Relaxed surfaces of RhS2Cu (P3m1)

Miller indices refer to the conventional cell with roughly a = 3.5 Å, c = 5.7 Å. A slab's termination, or an adsorbate's site, needn't be the most stable one. Unless it was free, the lattice is the bulk crystal's, which may come from another functional.

A (01-13) slab (14 Cu, 14 Rh and 28 S atoms), relaxed in r2SCAN with the first 22 atoms held:
56
Lattice="7.0134 0 0 -1.7533 10.9488 0 0 0 26.13" pbc="T T F"
S 1.753 6.622 11.032
S 5.26 6.622 11.032
Rh 0 4.972 11.681
Rh 3.507 4.972 11.681
S 1.753 3.483 12.091
S 5.26 3.483 12.091
Cu 1.753 10.694 12.223
Cu 5.26 10.694 12.223
S 0 9.149 12.716
S 3.507 9.149 12.716
Rh 1.753 7.499 13.366
Rh 5.26 7.499 13.366
S 0 6.01 13.775
S 3.507 6.01 13.775
Cu 1.753 2.272 13.907
Cu 5.26 2.272 13.907
S 0 0.727 14.401
S 3.507 0.727 14.401
Rh 0 10.026 15.05
Rh 3.507 10.026 15.05
S 1.753 8.537 15.459
S 5.26 8.537 15.459
S 0.003 5.316 7.687
S 1.65 1.491 7.769
S 5.374 1.487 7.758
Cu -0.004 3.154 7.926
Rh 5.266 10.823 8.425
Rh 3.511 0.012 8.544
S 0.053 9.42 8.732
S 3.464 9.417 8.725
Cu 5.565 5.078 9.25
Cu 1.452 5.079 9.251
S 3.508 4.105 9.447
Rh 1.772 2.388 10.01
Rh 5.244 2.392 10.004
S -0.001 0.954 10.396
S 3.511 0.992 10.475
Cu 3.502 8.136 10.471
Cu 0.009 8.177 10.504
Cu 3.306 5.178 15.816
S 1.735 3.455 15.923
Cu 0.21 5.202 15.893
S 5.26 2.937 16.149
Rh -0.037 1.442 16.779
Rh 3.531 1.463 16.796
Cu 5.123 6.835 16.861
Cu 1.875 7.01 16.989
S 5.253 0.011 17.186
S -0.012 10.855 17.278
Cu -0.106 8.555 17.413
S -0.021 6.218 17.982
Rh 5.283 4.152 18.111
S 3.469 5.846 18.054
Rh 1.78 4.023 18.218
S -0.014 2.703 18.717
S 3.561 2.716 18.721

A (01-12) slab (7 Cu, 7 Rh and 14 S atoms), relaxed in r2SCAN with the first 12 atoms held:
28
Lattice="3.5067 0 0 0 8.5886 0 0 0 27.8264" pbc="T T F"
Cu 0 7.548 11.464
S 1.753 5.936 11.645
Rh 0 4.191 11.958
S 1.753 2.65 12.068
Cu 1.753 1.107 13.611
S 0 8.084 13.792
Rh 1.753 6.339 14.105
S 0 4.798 14.215
Cu 0 3.255 15.759
S 1.753 1.643 15.939
Rh 0 8.487 16.253
S 1.753 6.946 16.362
S 1.753 1.623 6.923
S 1.753 7.078 7.722
Cu 0 2.656 7.831
Rh 0 8.559 7.811
Cu 1.753 5.447 9.113
S 0 4.026 9.539
Rh 1.753 1.984 9.815
S 0 0.51 9.955
S 0 3.798 18.104
Cu 1.753 5.745 18.227
Rh 1.753 2.098 18.369
S 0 0.537 18.507
Cu 0 7.249 19.601
Rh 0 4.277 20.384
S 1.753 6.087 20.477
S 1.753 2.787 20.605
